Relaxed point defects in LiAgBa2Te2F2 (Pccm)

Each is one defect in a periodic cell, named by the atoms that it adds and removes. Nearby atoms may have rearranged, and its site needn't be the most stable one. Unless it was free, the lattice is the bulk crystal's, which may come from another functional.

O in place of one F atom (Ag8Ba16F15Li8OTe16, charge -1), loosely relaxed in r2SCAN:
64
Lattice="0 0 -12.7968 12.8286 0 0 6.4143 -9.7183 -6.3984" pbc="T T T"
Ba 11.135 -6.224 -16.08
Te 7.932 -8.055 -15.99
Te 14.355 -7.988 -16.009
Ba 4.796 -6.301 -15.999
Ag 9.623 -9.717 -14.373
Li 12.806 -9.684 -14.419
Ag 16.035 -9.689 -14.425
F 3.21 -4.856 -14.4
F 6.405 -4.882 -14.397
F 12.839 -4.832 -14.396
F 9.624 -4.855 -14.337
Te 11.293 -7.986 -12.797
Te 17.688 -8.01 -12.788
Ba 8.035 -6.289 -12.806
Ba 14.434 -6.282 -12.81
Ba 4.811 -3.43 -12.806
Ba 11.214 -3.423 -12.802
Te 1.553 -1.704 -12.795
Te 7.958 -1.725 -12.81
Li 6.432 -9.71 -11.196
Li 12.821 -9.716 -11.204
F 3.209 -4.858 -11.201
F 6.413 -4.859 -11.198
F 9.623 -4.857 -11.197
F 12.834 -4.855 -11.199
Ag 3.21 0 -11.205
Li 6.429 -0.007 -11.205
Ag 9.62 -0.005 -11.203
Li 12.815 -0.009 -11.196
Te 7.963 -7.986 -9.599
Te 14.379 -8.003 -9.613
Ba 4.803 -6.291 -9.59
Ba 11.22 -6.304 -9.604
Ba 8.027 -3.41 -9.604
Ba 14.44 -3.427 -9.595
Te 4.87 -1.721 -9.609
Te 11.279 -1.729 -9.589
F 9.623 -4.857 -8.077
Li 6.435 -9.682 -7.987
Ag 16.037 -9.684 -7.973
F 3.208 -4.857 -8.012
F 12.838 -4.882 -8.015
F 6.405 -4.834 -8.015
Li 12.809 -0.023 -7.989
Te 11.313 -8.052 -6.426
Te 17.72 -7.982 -6.392
Ba 14.452 -6.292 -6.412
Ba 4.793 -3.421 -6.41
Te 1.519 -1.733 -6.399
Te 7.938 -1.658 -6.44
Ba 8.113 -6.214 -6.323
Ba 11.131 -3.496 -6.323
F 3.207 -4.857 -4.801
F 6.344 -4.853 -4.803
O 9.623 -4.856 -4.797
F 12.901 -4.858 -4.804
Ag 3.21 -0.015 -4.806
Ag 9.621 -0.025 -4.805
Ba 8.109 -3.489 -3.284
Ba 14.447 -3.415 -3.203
Te 4.889 -1.736 -3.208
Te 11.315 -1.659 -3.18
Ag 3.209 0 -1.629
Li 6.434 -0.025 -1.621

O in place of one F atom (Ag8Ba16F15Li8OTe16, charge +1), loosely relaxed in r2SCAN:
64
Lattice="0 0 -12.7968 12.8286 0 0 6.4143 -9.7183 -6.3984" pbc="T T T"
Ag 16.073 -9.716 -17.665
Li 6.424 -9.704 -17.6
Ag 9.571 -9.691 -17.58
Te 7.89 -7.922 -16.034
Ba 11.215 -6.32 -15.968
Te 14.307 -8.13 -15.931
Ba 4.677 -6.394 -15.887
Ag 16.237 -9.627 -14.647
Ag 9.566 -9.678 -14.467
F 6.355 -4.916 -14.43
F 12.837 -4.889 -14.382
F 15.995 -4.909 -14.358
F 9.631 -4.92 -14.343
Te 11.248 -8.076 -12.772
Ba 7.995 -6.348 -12.796
Ba 14.4 -6.328 -12.758
Ba 11.219 -3.464 -12.781
Ba 4.769 -3.436 -12.802
Te 1.539 -1.706 -12.774
Te 7.94 -1.701 -12.779
Te 17.599 -8.165 -12.724
F 6.374 -4.901 -11.246
F 9.603 -4.908 -11.215
F 12.814 -4.89 -11.173
F 16.018 -4.89 -11.204
Li 6.349 -0.034 -11.211
Ba 8.015 -3.461 -9.681
Te 14.343 -8.053 -9.575
Te 7.942 -7.976 -9.562
Ba 4.76 -6.326 -9.605
Ba 11.198 -6.314 -9.582
Ba 14.44 -3.452 -9.603
Te 11.294 -1.77 -9.614
Te 4.821 -1.738 -9.618
F 6.364 -4.844 -8.11
F 12.848 -4.897 -7.983
F 15.992 -4.909 -8.009
F 9.651 -4.794 -8.02
Li 6.24 -0.061 -7.995
Li 0.016 -0.024 -8.006
Li 6.437 -9.673 -7.939
Ag 16.066 -9.678 -7.932
Te 11.245 -8.004 -6.378
Ba 14.455 -6.337 -6.375
Ba 8.055 -6.123 -6.415
Ba 11.3 -3.452 -6.371
Ba 4.695 -3.411 -6.449
Te 1.549 -1.682 -6.393
Te 17.739 -7.907 -6.331
Te 7.938 -1.904 -6.349
O 7.18 -3.606 -5.558
F 12.883 -4.894 -4.763
F 16.064 -4.909 -4.745
F 9.733 -4.834 -4.741
Ag 9.541 -0.167 -4.677
Li 0.033 -0.034 -4.734
Ag 3.179 -0.024 -4.7
Li 6.364 -0.013 -4.748
Ba 14.46 -3.428 -3.176
Te 4.888 -1.769 -3.198
Ba 8.106 -3.408 -3.087
Te 11.328 -1.717 -3.123
Ag 3.205 -0.013 -1.607
Li 6.368 -0.011 -1.577
